Crystal record: Li2TaSe2 (P-4m2)

Li2TaSe2 was derived from Li2VSe2 (P-4m2; itself a randomly generated crystal) by replacing V by Cr, then replacing Cr by Ta.

How was it computed?
VASP relaxed the cell in PBEsol, with PBE PAW potentials (Li_sv, Se, Ta_pv), a 520 eV cutoff, Gaussian smearing of 0.1 eV. A copy was also relaxed with the machine-learned potential SevenNet-0 and LDA (Quantum ESPRESSO).

Computing times, on virtual CPUs of a shared Intel Xeon server
Method | k-points | One run
PBEsol (VASP) | 9×9×6 | not given
LDA (Quantum ESPRESSO) | 9×9×6 | 2.4 min on 1 CPU
SevenNet-0 | n/a | under 1 s on 1 CPU
One run is the wall time to compute the 5-atom cell from scratch, at fixed geometry with those k-points, plus any analysis of its bands, orbitals and charges, which differs between methods.

The cell's proportions changed by 22% as it relaxed. A machine-learned potential finds that this structure, once disturbed, distorts and gains at least 112 meV per atom. The density of states is a broadened average over interpolated bands, and can be 20% or more from the value at the Fermi level itself.

What does the calculation predict?
Formation energy (eV/atom): PBEsol gives −0.450, SevenNet-0 gives −0.502, LDA gives −0.484
Volume per atom (Å³): PBEsol gives 19.82, SevenNet-0 gives 20.61, LDA gives 19.06
Density of states at E_F (states/eV per atom): PBEsol gives 0.81, LDA gives 0.77
Highest phonon at Γ (cm⁻¹): PBEsol gives 504, SevenNet-0 gives 484

It has no band gap in PBEsol, and the states at the Fermi level are mainly Ta d. r2SCAN in the program GPAW has no result, as it relaxes the crystal to another structure. r2SCAN in the program VASP has no result, as it relaxes the crystal to another structure.

What is known of its stability?
At 0 K, PBEsol finds it unstable against strain, though PBEsol in the program Quantum ESPRESSO finds no imaginary vibration at the zone centre.

Where are the atoms?
{"space_group": "P-4m2 (No. 115)", "abc_angstrom": [3.83, 3.83, 6.757], "angles": [90, 90, 90], "sites": [["Li", "1d", 0, 0, 0.5], ["Li", "1a", 0, 0, 0], ["Ta", "1c", 0.5, 0.5, 0.5], ["Se", "2g", 0, 0.5, 0.2504]]}